Relaxed structures from a DFT study of Ga on Si's site at the 30° Shockley partial in Si (Fd-3m)

They can include metastable forms and reference structures, such as a clean host or a free molecule. Learned potentials proposed many of the starting structures, and made any amorphous part.

The defect in the dipole's cell (GaSi575, charge -1), relaxed in r2SCAN:
576
Lattice="20.5541 -18.8822 0.9265 19.5229 18.8822 -0.7957 0 0 15.3992" pbc="T T T"
Si 11.991 9.03 -0.32
Si 27.566 9.824 -0.263
Si 16.5 5.887 -0.152
Si 25.384 6.669 -0.173
Si 25.362 9.018 -0.183
Si 14.232 9.812 -0.204
Si 14.253 12.179 -0.185
Si 16.551 3.531 -0.085
Si 23.229 3.528 -0.069
Si 23.173 5.881 -0.124
Si 18.725 6.668 -0.123
Si 18.705 9.025 -0.139
Si 20.929 9.806 -0.134
Si 20.936 12.164 -0.106
Si 23.156 12.949 -0.131
Si 16.495 12.959 -0.118
Si 23.19 15.305 -0.066
Si 21.02 2.74 -0.045
Si 16.548 15.32 -0.045
Si 18.793 16.109 -0.019
Si 12.379 -0.412 0.14
Si 18.914 -0.399 0.082
Si 14.551 0.388 0.068
Si 21.119 0.385 0.063
Si 12.421 -2.779 0.266
Si 25.761 -2.747 0.253
Si 28.08 -6.674 0.401
Si 10.287 -6.036 0.436
Si 10.283 -3.727 0.437
Si 30.327 -3.471 0.44
Si 30.308 -5.85 0.5
Si 8.046 -6.727 0.556
Si 5.875 -2.774 0.671
Si 32.58 -2.748 0.791
Si 5.95 -0.392 0.849
Si 3.786 0.408 0.94
Si 39.541 -0.404 1.067
Si 37.346 0.393 1.119
Ga 32.798 -0.391 1.25
Si 4.062 2.763 1.162
Si 6.33 3.529 1.243
Si 6.375 5.894 1.319
Si 33.115 3.59 1.434
Si 33.131 5.93 1.48
Si 8.624 6.647 1.518
Si 28.702 6.716 1.613
Si 28.687 9.054 1.633
Si 10.874 9.843 1.578
Si 9.185 -0.625 1.717
Si 10.949 2.694 1.68
Si 30.898 2.864 1.671
Si 13.136 5.88 1.679
Si 26.507 5.894 1.74
Si 15.356 9.029 1.734
Si 13.173 3.516 1.761
Si 26.552 3.54 1.793
Si 19.843 5.88 1.811
Si 15.367 6.668 1.757
Si 22.06 6.663 1.802
Si 22.037 9.016 1.788
Si 17.588 9.812 1.782
Si 24.253 9.798 1.751
Si 24.252 12.147 1.775
Si 17.602 12.172 1.809
Si 19.833 12.955 1.827
Si 24.48 0.388 1.943
Si 17.68 2.743 1.863
Si 24.353 2.743 1.855
Si 19.898 3.525 1.869
Si 19.882 15.312 1.898
Si 22.109 16.107 1.883
Si 15.597 -0.401 2.042
Si 22.274 -0.401 1.978
Si 28.813 -0.367 1.965
Si 11.245 0.367 2.037
Si 17.802 0.39 2.004
Si 17.956 -16.118 2.095
Si 20.183 -15.322 2.078
Si 20.179 -3.536 2.113
Si 15.725 -2.755 2.128
Si 22.396 -2.754 2.118
Si 20.237 -12.964 2.15
Si 15.817 -12.162 2.205
Si 22.466 -12.18 2.167
Si 15.82 -9.813 2.23
Si 22.485 -9.82 2.197
Si 18.036 -9.028 2.192
Si 24.717 -9.041 2.243
Si 18.015 -6.675 2.18
Si 24.708 -6.678 2.222
Si 13.569 -5.907 2.243
Si 20.232 -5.891 2.169
Si 13.526 -3.554 2.192
Si 26.908 -3.525 2.219
Si 11.387 -9.066 2.35
Si 26.938 -5.89 2.299
Si 9.168 -2.884 2.328
Si 29.129 -2.698 2.291
Si 30.87 0.609 2.282
Si 29.2 -9.853 2.401
Si 11.374 -6.728 2.372
Si 31.45 -6.658 2.459
Si 6.941 -5.957 2.501
Si 6.959 -3.618 2.546
Si 33.7 -5.902 2.662
Si 33.725 -3.539 2.706
Si 7.256 0.365 2.697
Si 35.994 -2.761 2.809
Si 2.714 -0.406 2.858
Si 0.523 0.397 2.91
Si 36.278 -0.406 3.05
Si 34.118 0.397 3.126
Si 7.476 2.706 3.151
Si 34.202 2.763 3.32
Si 32.027 6.714 3.423
Si 9.747 3.433 3.536
Si 9.752 5.824 3.477
Si 11.992 9.03 3.531
Si 29.793 3.725 3.552
Si 29.784 6.031 3.554
Si 11.987 6.649 3.577
Si 27.581 9.81 3.586
Si 14.318 2.735 3.728
Si 27.657 2.767 3.72
Si 16.494 5.883 3.699
Si 23.183 5.881 3.724
Si 18.721 6.665 3.727
Si 25.394 6.672 3.673
Si 18.705 9.023 3.709
Si 25.368 9.022 3.665
Si 14.232 9.811 3.65
Si 20.929 9.807 3.715
Si 14.251 12.178 3.67
Si 20.942 12.165 3.741
Si 16.491 12.959 3.737
Si 23.165 12.95 3.716
Si 21.028 2.741 3.803
Si 16.544 3.525 3.767
Si 23.236 3.526 3.778
Si 16.537 15.32 3.805
Si 23.213 15.309 3.778
Si 18.781 16.107 3.837
Si 18.957 -0.397 3.92
Si 25.511 -0.399 3.925
Si 14.439 0.385 3.949
Si 21.161 0.388 3.9
Si 27.678 0.398 3.854
Si 21.272 -16.116 3.995
Si 16.88 -15.31 4.047
Si 23.514 -15.322 4.021
Si 19.056 -2.751 4.027
Si 12.226 -0.429 4.047
Si 16.918 -12.957 4.111
Si 23.574 -12.963 4.095
Si 19.136 -12.171 4.085
Si 19.145 -9.815 4.114
Si 21.368 -9.033 4.118
Si 21.349 -6.677 4.104
Si 16.902 -5.893 4.105
Si 23.574 -5.898 4.131
Si 16.849 -3.54 4.053
Si 23.525 -3.542 4.066
Si 12.414 -2.775 4.123
Si 25.744 -2.747 4.105
Si 25.816 -12.187 4.16
Si 12.508 -9.837 4.245
Si 25.843 -9.819 4.182
Si 14.712 -9.03 4.165
Si 14.692 -6.681 4.156
Si 28.094 -6.657 4.249
Si 28.083 -9.038 4.298
Si 10.243 -5.915 4.293
Si 30.331 -5.833 4.344
Si 10.224 -3.555 4.3
Si 30.346 -3.442 4.279
Si 8.044 -6.726 4.408
Si 5.916 -2.792 4.513
Si 32.63 -2.717 4.637
Si 6.132 -0.43 4.636
Si 3.924 0.391 4.743
Si 30.923 0.619 4.719
Si 32.987 -0.385 5.018
Si 39.499 -0.408 4.961
Si 37.309 0.392 5.02
Si 4.082 2.755 5.001
Si 6.345 3.52 5.076
Si 6.385 5.888 5.159
Si 33.133 3.62 5.256
Si 33.136 5.953 5.328
Si 30.932 2.868 5.382
Si 8.63 6.647 5.362
Si 10.874 9.846 5.427
Si 10.922 2.68 5.545
Si 13.127 5.868 5.533
Si 28.694 6.727 5.514
Si 28.685 9.062 5.51
Si 13.158 3.501 5.616
Si 26.543 3.545 5.642
Si 26.499 5.898 5.598
Si 15.362 6.658 5.609
Si 22.062 6.662 5.647
Si 15.355 9.021 5.583
Si 22.036 9.015 5.635
Si 17.588 9.806 5.631
Si 24.252 9.796 5.6
Si 24.248 12.145 5.629
Si 28.983 -0.352 5.701
Si 17.685 2.743 5.709
Si 24.345 2.745 5.714
Si 19.901 3.526 5.716
Si 19.845 5.881 5.658
Si 17.608 12.166 5.655
Si 19.839 12.952 5.674
Si 19.891 15.31 5.739
Si 22.121 16.107 5.723
Si 15.632 -0.401 5.846
Si 17.828 0.391 5.825
Si 24.434 0.39 5.843
Si 20.18 -15.32 5.936
Si 22.241 -0.402 5.862
Si 17.953 -16.119 5.953
Si 20.234 -12.962 6.003
Si 15.824 -12.155 6.05
Si 22.464 -12.174 6.02
Si 22.486 -9.814 6.047
Si 18.037 -9.026 6.044
Si 18.013 -6.673 6.034
Si 20.229 -5.892 6.023
Si 13.533 -3.557 6.041
Si 20.175 -3.537 5.966
Si 15.73 -2.755 5.97
Si 22.39 -2.755 5.972
Si 11.09 0.348 5.987
Si 15.822 -9.807 6.081
Si 24.72 -9.033 6.095
Si 24.715 -6.67 6.071
Si 13.575 -5.909 6.085
Si 26.949 -5.877 6.145
Si 26.919 -3.509 6.063
Si 29.154 -2.686 6.13
Si 29.202 -9.851 6.249
Si 11.387 -9.068 6.174
Si 11.377 -6.732 6.173
Si 31.445 -6.652 6.311
Si 9.142 -2.874 6.306
Si 6.935 -5.96 6.355
Si 6.942 -3.623 6.425
Si 33.691 -5.893 6.511
Si 33.725 -3.522 6.583
Si 7.092 0.394 6.65
Si 35.99 -2.761 6.669
Si 2.784 -0.406 6.657
Si 0.594 0.396 6.721
Si 36.148 -0.396 6.927
Si 9.142 -0.622 6.961
Si 33.934 0.42 7.032
Si 7.448 2.724 7.02
Si 34.155 2.782 7.165
Si 9.745 5.831 7.33
Si 32.028 6.72 7.274
Si 9.732 3.442 7.392
Si 29.853 3.549 7.385
Si 29.828 5.908 7.393
Si 11.984 6.651 7.427
Si 11.992 9.031 7.378
Si 27.565 9.827 7.439
Si 16.501 5.884 7.547
Si 25.382 6.67 7.527
Si 25.361 9.019 7.517
Si 14.233 9.811 7.493
Si 14.256 12.18 7.511
Si 27.847 0.418 7.64
Si 14.331 2.735 7.574
Si 27.662 2.766 7.561
Si 16.552 3.529 7.614
Si 23.227 3.529 7.631
Si 23.172 5.882 7.577
Si 18.726 6.667 7.576
Si 18.706 9.024 7.56
Si 20.93 9.806 7.565
Si 20.938 12.162 7.593
Si 23.158 12.948 7.568
Si 16.499 12.955 7.58
Si 23.192 15.304 7.633
Si 25.635 -0.395 7.737
Si 21.019 2.74 7.655
Si 16.555 15.315 7.651
Si 18.799 16.106 7.679
Si 21.29 -16.117 7.838
Si 12.38 -0.412 7.84
Si 18.912 -0.399 7.784
Si 14.552 0.388 7.767
Si 21.115 0.386 7.766
Si 16.859 -15.321 7.898
Si 23.529 -15.324 7.861
Si 23.581 -12.964 7.938
Si 19.129 -12.176 7.936
Si 16.84 -3.538 7.905
Si 23.533 -3.535 7.914
Si 19.048 -2.752 7.88
Si 16.906 -12.963 7.962
Si 25.823 -12.193 8.005
Si 19.144 -9.818 7.964
Si 25.845 -9.823 8.029
Si 14.706 -9.033 8.016
Si 21.368 -9.033 7.969
Si 14.681 -6.684 8.009
Si 21.354 -6.675 7.953
Si 16.892 -5.892 7.957
Si 23.581 -5.893 7.98
Si 12.421 -2.779 7.966
Si 25.759 -2.746 7.952
Si 12.491 -9.817 8.097
Si 28.083 -9.039 8.146
Si 28.089 -6.658 8.1
Si 10.287 -6.035 8.135
Si 10.283 -3.727 8.136
Si 30.328 -3.44 8.139
Si 30.324 -5.832 8.2
Si 8.046 -6.725 8.257
Si 5.876 -2.774 8.371
Si 32.601 -2.715 8.517
Si 5.956 -0.393 8.548
Si 3.794 0.408 8.639
Si 39.553 -0.408 8.762
Si 37.361 0.394 8.811
Si 4.065 2.764 8.862
Si 6.332 3.53 8.942
Si 32.82 -0.372 8.968
Si 6.377 5.895 9.018
Si 33.116 3.608 9.134
Si 33.131 5.947 9.18
Si 8.626 6.649 9.216
Si 28.7 6.718 9.314
Si 28.686 9.056 9.335
Si 10.876 9.842 9.276
Si 9.186 -0.625 9.417
Si 10.949 2.693 9.379
Si 30.907 2.875 9.356
Si 13.136 5.879 9.378
Si 26.505 5.895 9.441
Si 15.357 9.025 9.43
Si 13.173 3.516 9.46
Si 26.551 3.541 9.493
Si 19.842 5.881 9.511
Si 15.368 6.665 9.455
Si 22.06 6.664 9.502
Si 22.037 9.017 9.488
Si 17.589 9.81 9.481
Si 24.253 9.799 9.452
Si 24.252 12.148 9.476
Si 17.604 12.17 9.509
Si 19.835 12.953 9.526
Si 28.832 -0.376 9.649
Si 24.48 0.389 9.645
Si 17.68 2.742 9.563
Si 24.352 2.744 9.555
Si 19.897 3.526 9.569
Si 19.884 15.31 9.598
Si 22.111 16.106 9.582
Si 15.595 -0.401 9.742
Si 22.274 -0.401 9.68
Si 11.246 0.367 9.736
Si 17.8 0.39 9.706
Si 17.963 -16.118 9.794
Si 20.188 -15.322 9.777
Si 20.238 -12.964 9.849
Si 20.178 -3.536 9.813
Si 15.724 -2.754 9.828
Si 22.395 -2.754 9.818
Si 15.82 -12.159 9.904
Si 22.468 -12.179 9.866
Si 15.82 -9.81 9.93
Si 22.486 -9.819 9.896
Si 18.036 -9.027 9.892
Si 24.718 -9.04 9.943
Si 18.015 -6.674 9.879
Si 24.709 -6.677 9.921
Si 13.569 -5.906 9.943
Si 20.232 -5.891 9.869
Si 13.526 -3.553 9.892
Si 26.905 -3.524 9.918
Si 11.385 -9.063 10.05
Si 26.941 -5.889 9.999
Si 9.169 -2.885 10.028
Si 29.13 -2.703 9.999
Si 30.895 0.614 9.965
Si 29.201 -9.85 10.1
Si 11.373 -6.726 10.072
Si 31.45 -6.657 10.159
Si 6.94 -5.955 10.201
Si 6.959 -3.617 10.247
Si 33.7 -5.904 10.355
Si 33.742 -3.538 10.427
Si 7.258 0.365 10.398
Si 36.011 -2.772 10.511
Si 2.721 -0.407 10.555
Si 0.533 0.397 10.605
Si 36.293 -0.416 10.731
Si 34.125 0.38 10.806
Si 7.477 2.706 10.85
Si 34.198 2.761 11.008
Si 32.027 6.718 11.125
Si 9.747 3.432 11.235
Si 9.752 5.824 11.175
Si 29.788 6.022 11.249
Si 11.992 9.028 11.229
Si 29.797 3.713 11.253
Si 11.987 6.648 11.276
Si 14.233 9.806 11.342
Si 27.581 9.81 11.287
Si 14.317 2.736 11.428
Si 27.657 2.767 11.419
Si 16.494 5.883 11.399
Si 23.183 5.881 11.424
Si 18.72 6.666 11.427
Si 25.394 6.673 11.374
Si 18.704 9.024 11.41
Si 25.367 9.023 11.366
Si 20.929 9.808 11.415
Si 14.253 12.172 11.363
Si 20.942 12.165 11.442
Si 16.492 12.955 11.436
Si 23.165 12.951 11.416
Si 21.028 2.741 11.502
Si 16.544 3.525 11.467
Si 23.236 3.527 11.478
Si 16.54 15.316 11.516
Si 23.212 15.309 11.479
Si 18.784 16.105 11.536
Si 18.956 -0.397 11.62
Si 25.53 -0.399 11.618
Si 14.438 0.386 11.649
Si 21.16 0.388 11.601
Si 27.705 0.398 11.551
Si 21.275 -16.116 11.694
Si 16.882 -15.318 11.744
Si 23.517 -15.322 11.72
Si 19.056 -2.751 11.727
Si 12.225 -0.429 11.747
Si 16.915 -12.961 11.811
Si 23.575 -12.963 11.794
Si 19.134 -12.174 11.784
Si 19.144 -9.817 11.813
Si 21.367 -9.034 11.817
Si 21.349 -6.677 11.803
Si 16.902 -5.892 11.805
Si 23.575 -5.898 11.831
Si 16.848 -3.54 11.753
Si 23.526 -3.542 11.765
Si 12.414 -2.775 11.823
Si 25.746 -2.747 11.806
Si 25.817 -12.187 11.86
Si 12.506 -9.833 11.944
Si 25.843 -9.82 11.882
Si 14.712 -9.029 11.864
Si 14.692 -6.681 11.856
Si 28.093 -6.659 11.95
Si 28.083 -9.039 11.998
Si 10.243 -5.915 11.994
Si 30.332 -5.838 12.047
Si 10.224 -3.554 12
Si 30.349 -3.448 11.986
Si 8.044 -6.726 12.108
Si 5.916 -2.792 12.213
Si 6.131 -0.43 12.336
Si 32.637 -2.73 12.352
Si 3.923 0.39 12.444
Si 30.952 0.605 12.421
Si 39.501 -0.408 12.646
Si 33.016 -0.397 12.71
Si 37.313 0.391 12.715
Si 4.081 2.755 12.701
Si 6.344 3.518 12.776
Si 6.383 5.886 12.859
Si 33.138 3.614 12.958
Si 33.137 5.949 13.023
Si 30.938 2.858 13.083
Si 8.629 6.644 13.062
Si 10.873 9.841 13.126
Si 10.921 2.68 13.245
Si 13.126 5.869 13.232
Si 28.698 6.72 13.212
Si 28.687 9.057 13.207
Si 13.158 3.501 13.316
Si 26.545 3.545 13.344
Si 26.501 5.897 13.297
Si 15.361 6.66 13.308
Si 22.062 6.663 13.348
Si 15.354 9.023 13.282
Si 22.036 9.016 13.336
Si 17.587 9.807 13.331
Si 24.252 9.796 13.301
Si 24.247 12.145 13.329
Si 29 -0.361 13.403
Si 17.685 2.744 13.409
Si 24.347 2.744 13.413
Si 19.901 3.527 13.416
Si 19.845 5.881 13.358
Si 17.606 12.167 13.358
Si 19.837 12.953 13.374
Si 19.889 15.311 13.442
Si 22.119 16.107 13.423
Si 15.632 -0.401 13.546
Si 17.828 0.392 13.525
Si 24.445 0.389 13.538
Si 20.18 -15.32 13.633
Si 22.248 -0.402 13.557
Si 17.954 -16.119 13.655
Si 20.234 -12.962 13.703
Si 15.824 -12.156 13.75
Si 22.463 -12.175 13.719
Si 22.486 -9.815 13.746
Si 18.037 -9.026 13.743
Si 18.013 -6.674 13.733
Si 20.23 -5.892 13.722
Si 13.533 -3.557 13.741
Si 20.176 -3.537 13.665
Si 15.73 -2.755 13.67
Si 22.392 -2.755 13.672
Si 11.088 0.348 13.687
Si 15.822 -9.808 13.779
Si 24.719 -9.035 13.794
Si 24.714 -6.671 13.77
Si 13.575 -5.91 13.785
Si 26.948 -5.881 13.846
Si 26.92 -3.512 13.763
Si 29.158 -2.698 13.838
Si 29.2 -9.855 13.949
Si 11.387 -9.069 13.876
Si 11.377 -6.732 13.873
Si 31.443 -6.66 14.014
Si 9.142 -2.874 14.006
Si 6.934 -5.959 14.055
Si 6.941 -3.622 14.125
Si 33.694 -5.911 14.203
Si 33.723 -3.554 14.294
Si 35.982 -2.761 14.371
Si 2.775 -0.405 14.356
Si 0.581 0.396 14.42
Si 7.09 0.394 14.351
Si 36.155 -0.393 14.613
Si 9.141 -0.621 14.661
Si 33.963 0.421 14.716
Si 7.447 2.724 14.721
Si 34.167 2.774 14.857
Si 9.745 5.83 15.03
Si 32.031 6.712 14.975
Si 9.731 3.442 15.092
Si 29.858 3.54 15.093
Si 29.832 5.901 15.09
Si 11.983 6.651 15.127
Si 27.854 0.417 15.342
Si 14.331 2.736 15.274
Si 27.665 2.763 15.261
Si 25.641 -0.396 15.434
Si 21.285 -16.118 15.539
Si 16.86 -15.313 15.597
Si 23.525 -15.327 15.561
Si 23.577 -12.968 15.638
Si 19.131 -12.172 15.636
Si 16.84 -3.538 15.604
Si 23.535 -3.535 15.613
Si 19.048 -2.752 15.579
Si 16.91 -12.958 15.663
Si 25.819 -12.198 15.704
Si 19.146 -9.816 15.664
Si 25.84 -9.831 15.729
Si 14.706 -9.035 15.715
Si 21.369 -9.031 15.668
Si 14.681 -6.685 15.709
Si 21.356 -6.674 15.652
Si 16.892 -5.892 15.657
Si 23.582 -5.893 15.68
Si 12.493 -9.823 15.796
Si 28.076 -9.05 15.846
